Relaxed structures from a DFT study of NO adsorbed on amorphous Si3N4 with 4.3 NH2 and 4.3 NH per nm²

They can include metastable forms and reference structures, such as a clean host or a free molecule. Learned potentials proposed many of the starting structures, and made any amorphous part.

A slab (H28N47OSi31, net moment 1 μB), relaxed in r2SCAN+rVV10 with the first 39 atoms held:
107
Lattice="10.7284 0 0 0.5929 10.8538 0 0 0 26" pbc="T T F"
H 2.188 4.547 5
H 5.754 2.33 5.18
H 10.494 4.261 5.169
H 3.997 7.335 5.398
H 6.981 8.052 5.417
H 3.483 2.948 5.589
H 6.258 10.457 5.727
H 5.228 4.859 5.786
Si 1.007 4.577 5.898
H 1.956 8.568 6.009
H 10.335 1.802 6.179
N 3.734 6.919 6.282
Si 5.192 1.868 6.478
N 3.711 2.662 6.536
N 8.811 6.255 6.483
H 2.967 10.382 6.474
N 5.474 0.144 6.553
H 8.732 0.884 6.606
H 11.187 8.916 6.608
N 0.959 6.191 6.706
Si 7.428 7.49 6.714
N 8.138 0.096 6.828
Si 4.791 5.75 6.882
Si 2.231 7.385 6.867
N 10.335 8.554 7.019
N 1.193 3.546 7.276
Si 10.277 6.88 7.401
N 3.258 10.443 7.433
Si 10.619 2.415 7.501
N 6.178 6.616 7.522
Si 6.697 0.455 7.707
N 6.376 2.136 7.84
Si 2.889 3.427 7.774
Si 9.291 9.658 7.783
Si 8.696 4.95 7.914
N 7.897 8.588 7.904
N 9.094 3.269 7.985
N 3.942 4.813 8.137
N 2.371 7.853 8.543
Si 2.262 0.794 8.616
N 0.54 1.139 8.563
Si 3.486 9.261 8.63
Si 7.495 3.03 8.839
N 9.802 5.961 8.788
N 7.274 4.742 8.892
N 3.078 2.262 8.997
N 4.979 8.625 9
Si 6.637 8.918 9.04
Si 6.424 6.201 9.217
N 7.102 10.531 9.342
N 9.645 10.523 9.313
Si 3.92 5.097 9.82
N 3.426 10.559 9.808
Si 10.525 0.269 9.898
Si 1.964 7.073 10.101
N 7.032 7.592 10.103
N 5.011 6.284 10.246
N 2.295 5.347 10.269
N 7.785 2.46 10.459
Si 10.035 5.747 10.45
Si 8.424 10.338 10.508
Si 3.656 2.448 10.62
N 4.639 3.792 10.598
Si 4.702 7.944 10.62
N 0.965 9.682 10.61
N 10.525 4.112 10.825
N 11.112 7.053 10.762
N 3.032 7.995 11.142
N 4.738 1.267 11.237
N 10.479 1.358 11.271
Si 9.425 2.772 11.277
Si 4.375 10.706 11.265
Si 1.46 4.254 11.371
Si 10.637 8.578 11.421
N 8.963 8.863 11.365
Si 6.445 1.772 11.548
H 5.041 4.053 11.491
N 8.729 6.029 11.517
Si 7.918 7.514 11.546
N 2.225 2.701 11.578
N 5.256 9.278 11.592
Si 2.144 9.37 11.84
N 7.382 0.387 11.894
Si 1.268 1.403 12.226
H 8.579 5.321 12.229
N 2.939 10.837 12.316
H 5.782 9.13 12.447
H 7.862 10.678 12.724
N 6.2 2.802 12.889
N 8.993 3.217 12.9
N 1.572 4.985 12.942
N 0.857 8.817 12.876
H 1.254 5.939 13.043
N 7.044 7.664 13.036
H 6.841 3.534 13.15
H 6.33 6.976 13.242
H 5.29 2.875 13.313
H 8.486 2.502 13.411
H 9.838 3.408 13.431
H 0.957 8.169 13.643
H 1.314 4.414 13.735
O 4.289 6.144 13.712
N 0.787 1.857 13.828
N 3.881 5.059 13.773
H 7.631 7.782 13.851
H 10.743 1.307 14.185
H 1.55 1.778 14.491

A slab (H28N47OSi31, net moment 1 μB), relaxed in r2SCAN+rVV10 with the first 39 atoms held:
107
Lattice="10.7284 0 0 0.5929 10.8538 0 0 0 26" pbc="T T F"
H 2.188 4.547 5
H 5.754 2.33 5.18
H 10.494 4.261 5.169
H 3.997 7.335 5.398
H 6.981 8.052 5.417
H 3.483 2.948 5.589
H 6.258 10.457 5.727
H 5.228 4.859 5.786
Si 1.007 4.577 5.898
H 1.956 8.568 6.009
H 10.335 1.802 6.179
N 3.734 6.919 6.282
Si 5.192 1.868 6.478
N 3.711 2.662 6.536
N 8.811 6.255 6.483
H 2.967 10.382 6.474
N 5.474 0.144 6.553
H 8.732 0.884 6.606
H 11.187 8.916 6.608
N 0.959 6.191 6.706
Si 7.428 7.49 6.714
N 8.138 0.096 6.828
Si 4.791 5.75 6.882
Si 2.231 7.385 6.867
N 10.335 8.554 7.019
N 1.193 3.546 7.276
Si 10.277 6.88 7.401
N 3.258 10.443 7.433
Si 10.619 2.415 7.501
N 6.178 6.616 7.522
Si 6.697 0.455 7.707
N 6.376 2.136 7.84
Si 2.889 3.427 7.774
Si 9.291 9.658 7.783
Si 8.696 4.95 7.914
N 7.897 8.588 7.904
N 9.094 3.269 7.985
N 3.942 4.813 8.137
N 2.371 7.853 8.543
Si 2.26 0.794 8.616
N 0.537 1.137 8.561
Si 3.487 9.261 8.628
Si 7.496 3.03 8.838
N 9.803 5.959 8.787
N 7.274 4.741 8.89
N 3.077 2.259 8.995
N 4.98 8.626 9.001
Si 6.639 8.916 9.041
Si 6.425 6.2 9.216
N 7.1 10.53 9.344
N 9.643 10.517 9.318
Si 3.919 5.098 9.823
N 3.423 10.557 9.809
Si 10.521 0.27 9.898
Si 1.964 7.066 10.098
N 7.042 7.588 10.098
N 5.013 6.285 10.248
N 2.292 5.346 10.265
Si 10.037 5.737 10.449
N 7.788 2.462 10.458
Si 8.419 10.339 10.512
Si 3.654 2.449 10.619
N 4.633 3.793 10.594
Si 4.7 7.944 10.617
N 0.96 9.683 10.613
N 10.53 4.11 10.832
N 11.108 7.053 10.756
N 3.03 7.993 11.141
N 4.74 1.269 11.238
N 10.48 1.353 11.272
Si 9.434 2.772 11.279
Si 4.378 10.707 11.263
Si 1.47 4.261 11.397
Si 10.631 8.572 11.407
N 8.956 8.863 11.38
Si 6.448 1.776 11.542
H 5.082 4.021 11.476
N 8.725 6.019 11.511
Si 7.917 7.505 11.548
N 2.225 2.695 11.577
N 5.26 9.278 11.586
Si 2.148 9.37 11.829
N 7.38 0.39 11.896
Si 1.27 1.403 12.228
H 8.595 5.327 12.242
N 2.94 10.83 12.316
H 5.758 9.114 12.455
H 7.886 10.693 12.738
N 6.192 2.867 12.833
N 9.006 3.188 12.914
N 0.857 8.799 12.871
N 1.613 4.978 12.955
N 7.031 7.627 13.034
H 1.284 5.926 13.068
H 6.923 3.457 13.197
H 6.426 6.853 13.28
H 8.577 2.417 13.416
H 5.38 2.776 13.421
H 9.857 3.411 13.425
H 0.974 8.124 13.613
H 1.356 4.402 13.745
N 0.794 1.845 13.832
H 7.587 7.883 13.839
H 10.777 1.259 14.193
H 1.568 1.783 14.484
O 9.112 9.692 14.505
N 10.198 10.068 14.64

A slab (H28N47OSi31, net moment 1 μB), relaxed in r2SCAN+rVV10 with the first 39 atoms held:
107
Lattice="10.7284 0 0 0.5929 10.8538 0 0 0 26" pbc="T T F"
H 2.188 4.547 5
H 5.754 2.33 5.18
H 10.494 4.261 5.169
H 3.997 7.335 5.398
H 6.981 8.052 5.417
H 3.483 2.948 5.589
H 6.258 10.457 5.727
H 5.228 4.859 5.786
Si 1.007 4.577 5.898
H 1.956 8.568 6.009
H 10.335 1.802 6.179
N 3.734 6.919 6.282
Si 5.192 1.868 6.478
N 3.711 2.662 6.536
N 8.811 6.255 6.483
H 2.967 10.382 6.474
N 5.474 0.144 6.553
H 8.732 0.884 6.606
H 11.187 8.916 6.608
N 0.959 6.191 6.706
Si 7.428 7.49 6.714
N 8.138 0.096 6.828
Si 4.791 5.75 6.882
Si 2.231 7.385 6.867
N 10.335 8.554 7.019
N 1.193 3.546 7.276
Si 10.277 6.88 7.401
N 3.258 10.443 7.433
Si 10.619 2.415 7.501
N 6.178 6.616 7.522
Si 6.697 0.455 7.707
N 6.376 2.136 7.84
Si 2.889 3.427 7.774
Si 9.291 9.658 7.783
Si 8.696 4.95 7.914
N 7.897 8.588 7.904
N 9.094 3.269 7.985
N 3.942 4.813 8.137
N 2.371 7.853 8.543
Si 2.26 0.794 8.616
N 0.538 1.137 8.562
Si 3.485 9.261 8.628
Si 7.497 3.029 8.838
N 9.803 5.957 8.786
N 7.272 4.74 8.889
N 3.074 2.261 8.998
N 4.978 8.625 8.998
Si 6.637 8.918 9.038
Si 6.425 6.2 9.216
N 7.101 10.531 9.344
N 9.644 10.519 9.316
Si 3.92 5.098 9.822
N 3.426 10.558 9.807
Si 10.524 0.266 9.899
Si 1.958 7.074 10.099
N 7.034 7.592 10.096
N 5.013 6.283 10.249
N 2.294 5.35 10.272
N 7.789 2.46 10.459
Si 10.036 5.747 10.45
Si 8.424 10.336 10.511
Si 3.651 2.447 10.622
N 4.627 3.793 10.598
Si 4.702 7.945 10.614
N 0.965 9.683 10.615
N 11.104 7.06 10.749
N 10.529 4.115 10.833
N 3.033 7.987 11.149
N 4.74 1.269 11.242
N 10.478 1.356 11.269
Si 9.434 2.774 11.28
Si 4.377 10.705 11.263
Si 1.459 4.261 11.382
Si 10.636 8.575 11.429
N 8.957 8.863 11.375
Si 6.45 1.775 11.539
H 5.098 4.011 11.471
N 8.712 6.016 11.497
Si 7.916 7.508 11.541
N 2.219 2.696 11.581
N 5.261 9.277 11.586
Si 2.14 9.365 11.846
N 7.384 0.39 11.9
Si 1.266 1.394 12.228
H 8.599 5.34 12.244
N 2.945 10.831 12.316
H 5.769 9.117 12.451
H 7.846 10.667 12.719
N 6.195 2.883 12.82
N 9.016 3.206 12.913
N 1.507 5.019 12.947
N 0.861 8.802 12.879
H 1.989 5.905 13.012
N 7.026 7.632 13.03
H 6.947 3.45 13.184
H 6.375 6.878 13.22
H 8.615 2.443 13.446
H 9.848 3.509 13.412
H 5.423 2.747 13.45
H 0.954 8.107 13.607
H 1.728 4.427 13.734
N 0.787 1.817 13.835
H 7.632 7.727 13.835
H 10.699 1.314 14.159
H 1.526 1.662 14.511
O 9.697 6.354 14.479
N 10.791 6.119 14.77

A slab (H28N47OSi31, net moment 1 μB), relaxed in r2SCAN+rVV10 with the first 39 atoms held:
107
Lattice="10.7284 0 0 0.5929 10.8538 0 0 0 26" pbc="T T F"
H 2.188 4.547 5
H 5.754 2.33 5.18
H 10.494 4.261 5.169
H 3.997 7.335 5.398
H 6.981 8.052 5.417
H 3.483 2.948 5.589
H 6.258 10.457 5.727
H 5.228 4.859 5.786
Si 1.007 4.577 5.898
H 1.956 8.568 6.009
H 10.335 1.802 6.179
N 3.734 6.919 6.282
Si 5.192 1.868 6.478
N 3.711 2.662 6.536
N 8.811 6.255 6.483
H 2.967 10.382 6.474
N 5.474 0.144 6.553
H 8.732 0.884 6.606
H 11.187 8.916 6.608
N 0.959 6.191 6.706
Si 7.428 7.49 6.714
N 8.138 0.096 6.828
Si 4.791 5.75 6.882
Si 2.231 7.385 6.867
N 10.335 8.554 7.019
N 1.193 3.546 7.276
Si 10.277 6.88 7.401
N 3.258 10.443 7.433
Si 10.619 2.415 7.501
N 6.178 6.616 7.522
Si 6.697 0.455 7.707
N 6.376 2.136 7.84
Si 2.889 3.427 7.774
Si 9.291 9.658 7.783
Si 8.696 4.95 7.914
N 7.897 8.588 7.904
N 9.094 3.269 7.985
N 3.942 4.813 8.137
N 2.371 7.853 8.543
Si 2.262 0.795 8.616
N 0.54 1.14 8.564
Si 3.486 9.261 8.629
Si 7.495 3.03 8.839
N 9.803 5.96 8.788
N 7.274 4.742 8.892
N 3.08 2.261 8.996
N 4.979 8.627 9
Si 6.638 8.918 9.04
Si 6.424 6.202 9.216
N 7.102 10.531 9.342
N 9.645 10.522 9.313
Si 3.92 5.098 9.82
N 3.424 10.559 9.808
Si 10.525 0.268 9.899
Si 1.963 7.073 10.101
N 7.033 7.592 10.103
N 5.011 6.285 10.243
N 2.296 5.348 10.271
N 7.784 2.46 10.459
Si 10.034 5.746 10.451
Si 8.425 10.338 10.508
Si 3.657 2.447 10.619
N 4.636 3.794 10.6
Si 4.702 7.945 10.618
N 0.965 9.681 10.61
N 10.524 4.111 10.827
N 11.111 7.053 10.761
N 3.032 7.993 11.143
N 4.738 1.266 11.236
N 10.478 1.356 11.272
Si 9.424 2.77 11.279
Si 4.374 10.706 11.265
Si 1.459 4.252 11.369
Si 10.636 8.577 11.421
N 8.962 8.863 11.366
Si 6.445 1.771 11.549
H 5.067 4.051 11.48
N 8.726 6.026 11.516
Si 7.919 7.513 11.547
N 2.223 2.697 11.572
N 5.256 9.278 11.591
Si 2.143 9.369 11.84
N 7.382 0.386 11.895
Si 1.268 1.404 12.225
H 8.583 5.322 12.232
N 2.938 10.836 12.316
H 5.781 9.127 12.446
H 7.865 10.678 12.726
N 6.193 2.805 12.884
N 8.988 3.214 12.901
N 1.577 4.979 12.943
N 0.857 8.815 12.875
H 1.297 5.946 13.037
N 7.048 7.666 13.039
H 6.828 3.542 13.147
H 5.284 2.867 13.312
H 6.369 6.952 13.27
H 8.473 2.502 13.407
H 9.835 3.39 13.435
O 4.517 5.663 13.574
H 0.956 8.166 13.641
H 1.268 4.422 13.728
N 0.793 1.872 13.824
H 7.638 7.828 13.845
N 3.781 4.893 14.035
H 10.771 1.306 14.203
H 1.567 1.833 14.478

A slab (H28N47OSi31, net moment 1 μB), relaxed in r2SCAN+rVV10 with the first 39 atoms held:
107
Lattice="10.7284 0 0 0.5929 10.8538 0 0 0 26" pbc="T T F"
H 2.188 4.547 5
H 5.754 2.33 5.18
H 10.494 4.261 5.169
H 3.997 7.335 5.398
H 6.981 8.052 5.417
H 3.483 2.948 5.589
H 6.258 10.457 5.727
H 5.228 4.859 5.786
Si 1.007 4.577 5.898
H 1.956 8.568 6.009
H 10.335 1.802 6.179
N 3.734 6.919 6.282
Si 5.192 1.868 6.478
N 3.711 2.662 6.536
N 8.811 6.255 6.483
H 2.967 10.382 6.474
N 5.474 0.144 6.553
H 8.732 0.884 6.606
H 11.187 8.916 6.608
N 0.959 6.191 6.706
Si 7.428 7.49 6.714
N 8.138 0.096 6.828
Si 4.791 5.75 6.882
Si 2.231 7.385 6.867
N 10.335 8.554 7.019
N 1.193 3.546 7.276
Si 10.277 6.88 7.401
N 3.258 10.443 7.433
Si 10.619 2.415 7.501
N 6.178 6.616 7.522
Si 6.697 0.455 7.707
N 6.376 2.136 7.84
Si 2.889 3.427 7.774
Si 9.291 9.658 7.783
Si 8.696 4.95 7.914
N 7.897 8.588 7.904
N 9.094 3.269 7.985
N 3.942 4.813 8.137
N 2.371 7.853 8.543
Si 2.246 0.796 8.614
N 0.533 1.127 8.592
Si 3.47 9.264 8.631
Si 7.497 3.03 8.837
N 9.808 5.968 8.8
N 7.271 4.741 8.882
N 3.074 2.259 8.992
N 4.979 8.661 8.958
Si 6.63 8.935 9.011
Si 6.397 6.182 9.205
N 7.117 10.544 9.315
N 9.705 10.493 9.327
Si 3.894 5.099 9.816
N 3.37 10.553 9.818
Si 10.549 0.251 9.991
Si 1.962 7.1 10.117
N 6.909 7.608 10.111
N 4.987 6.274 10.218
N 2.283 5.371 10.291
N 7.8 2.471 10.458
Si 10.035 5.783 10.475
Si 8.421 10.351 10.471
Si 3.658 2.463 10.61
N 4.632 3.806 10.582
Si 4.779 7.949 10.572
N 11.106 7.11 10.795
N 10.522 4.163 10.911
N 0.899 9.711 10.988
N 3.09 8.014 11.073
N 4.763 1.282 11.192
N 8.858 8.84 11.198
Si 4.389 10.734 11.245
N 10.508 1.405 11.286
Si 9.437 2.795 11.303
Si 1.461 4.297 11.422
Si 6.463 1.778 11.53
H 5.102 4.022 11.456
N 8.671 6.042 11.477
Si 7.848 7.52 11.524
Si 10.492 8.548 11.514
N 2.243 2.736 11.581
N 5.259 9.305 11.571
N 7.403 0.391 11.877
Si 2.308 9.339 11.925
Si 1.304 1.435 12.242
N 2.402 0.039 12.319
H 8.596 5.397 12.256
H 5.787 9.165 12.427
H 7.857 10.652 12.684
N 6.177 2.877 12.813
N 8.984 3.16 12.942
N 1.516 5.118 12.955
N 7.051 7.7 13.049
H 6.925 3.423 13.213
H 1.726 7.469 13.201
O 10.33 8.549 13.222
H 2.467 5.295 13.263
H 8.547 2.365 13.4
H 5.406 2.703 13.437
H 6.422 6.969 13.356
N 1.835 8.475 13.371
H 9.833 3.333 13.475
H 1.048 4.632 13.712
N 0.806 1.863 13.843
H 7.716 7.891 13.792
N 0.696 8.965 13.988
H 0.101 1.234 14.215
H 1.579 1.857 14.498

A slab (H28N47OSi31, net moment 1 μB), relaxed in r2SCAN+rVV10 with the first 39 atoms held:
107
Lattice="10.7284 0 0 0.5929 10.8538 0 0 0 26" pbc="T T F"
H 2.188 4.547 5
H 5.754 2.33 5.18
H 10.494 4.261 5.169
H 3.997 7.335 5.398
H 6.981 8.052 5.417
H 3.483 2.948 5.589
H 6.258 10.457 5.727
H 5.228 4.859 5.786
Si 1.007 4.577 5.898
H 1.956 8.568 6.009
H 10.335 1.802 6.179
N 3.734 6.919 6.282
Si 5.192 1.868 6.478
N 3.711 2.662 6.536
N 8.811 6.255 6.483
H 2.967 10.382 6.474
N 5.474 0.144 6.553
H 8.732 0.884 6.606
H 11.187 8.916 6.608
N 0.959 6.191 6.706
Si 7.428 7.49 6.714
N 8.138 0.096 6.828
Si 4.791 5.75 6.882
Si 2.231 7.385 6.867
N 10.335 8.554 7.019
N 1.193 3.546 7.276
Si 10.277 6.88 7.401
N 3.258 10.443 7.433
Si 10.619 2.415 7.501
N 6.178 6.616 7.522
Si 6.697 0.455 7.707
N 6.376 2.136 7.84
Si 2.889 3.427 7.774
Si 9.291 9.658 7.783
Si 8.696 4.95 7.914
N 7.897 8.588 7.904
N 9.094 3.269 7.985
N 3.942 4.813 8.137
N 2.371 7.853 8.543
Si 2.263 0.795 8.616
N 0.541 1.138 8.561
Si 3.486 9.261 8.628
Si 7.496 3.029 8.838
N 9.8 5.964 8.786
N 7.274 4.74 8.892
N 3.077 2.262 8.998
N 4.981 8.626 8.994
Si 6.639 8.919 9.039
Si 6.424 6.199 9.216
N 7.103 10.532 9.342
N 9.647 10.523 9.313
Si 3.915 5.096 9.823
N 3.428 10.558 9.807
Si 10.527 0.267 9.896
Si 1.962 7.066 10.101
N 7.027 7.593 10.105
N 5.01 6.282 10.247
N 2.291 5.344 10.273
Si 10.036 5.741 10.446
N 7.786 2.457 10.457
Si 8.426 10.341 10.508
Si 3.651 2.448 10.624
N 4.63 3.793 10.6
Si 4.713 7.946 10.609
N 0.97 9.68 10.608
N 10.523 4.107 10.809
N 11.11 7.052 10.76
N 3.038 7.991 11.142
N 4.74 1.269 11.24
N 10.478 1.353 11.268
Si 9.432 2.773 11.269
Si 4.379 10.705 11.263
Si 1.455 4.255 11.392
Si 10.641 8.576 11.42
N 8.965 8.865 11.363
Si 6.447 1.774 11.543
H 5.079 4.031 11.477
N 8.724 6.024 11.508
Si 7.925 7.514 11.543
N 2.22 2.693 11.582
N 5.266 9.279 11.583
Si 2.146 9.368 11.842
N 7.384 0.389 11.897
Si 1.266 1.394 12.227
H 8.586 5.326 12.231
N 2.946 10.831 12.316
H 5.76 9.117 12.454
H 7.845 10.669 12.717
N 6.196 2.847 12.849
N 9.007 3.212 12.9
N 0.86 8.812 12.874
N 1.548 4.95 12.96
N 7.069 7.668 13.045
H 1.185 5.88 13.104
H 6.893 3.496 13.178
H 6.442 6.918 13.31
H 8.557 2.466 13.42
H 5.343 2.824 13.381
H 9.851 3.454 13.41
H 0.982 8.14 13.617
H 1.356 4.343 13.744
N 0.777 1.807 13.837
O 4.348 6.217 13.787
N 3.697 7.167 13.789
H 7.671 7.88 13.831
H 10.703 1.276 14.153
H 1.522 1.66 14.509
